Relaxed structures: AuAl2 with Cu on 1 of 7 Au sites and Pb on 7 of 14 Al sites

The cell and atoms relaxed within their starting symmetry. The learned potential PET-MAD chose the sites of any additives.

The crystal (Al7Au6CuPb7), relaxed in r2SCAN:
21
Lattice="9.1362 0.1571 -0.2015 -1.3539 7.386 0.0549 -1.7331 -1.4871 7.2358" pbc="T T T"
Pb 7.747 2.316 -0.122
Pb 4.555 7.166 0.494
Au 3.778 1.814 1.207
Al 1.317 1.531 1.83
Pb 2.907 4.579 1.8
Au -0.019 3.831 2.084
Pb 6.111 3.531 2.315
Al -1.303 6.169 2.276
Cu 5.451 6.125 2.857
Pb 4.496 0.225 3.607
Al 0.91 5.284 3.98
Au 1.249 0.235 4.089
Al 0.043 2.516 4.334
Al -1.186 -0.253 4.811
Au 6.779 2.228 4.776
Pb 4.783 4.587 5.155
Pb 2.804 1.903 6.017
Au 0.831 4.084 6.213
Al 1.152 -0.964 6.452
Al -1.557 3.534 6.981
Au -2.578 5.86 7.227
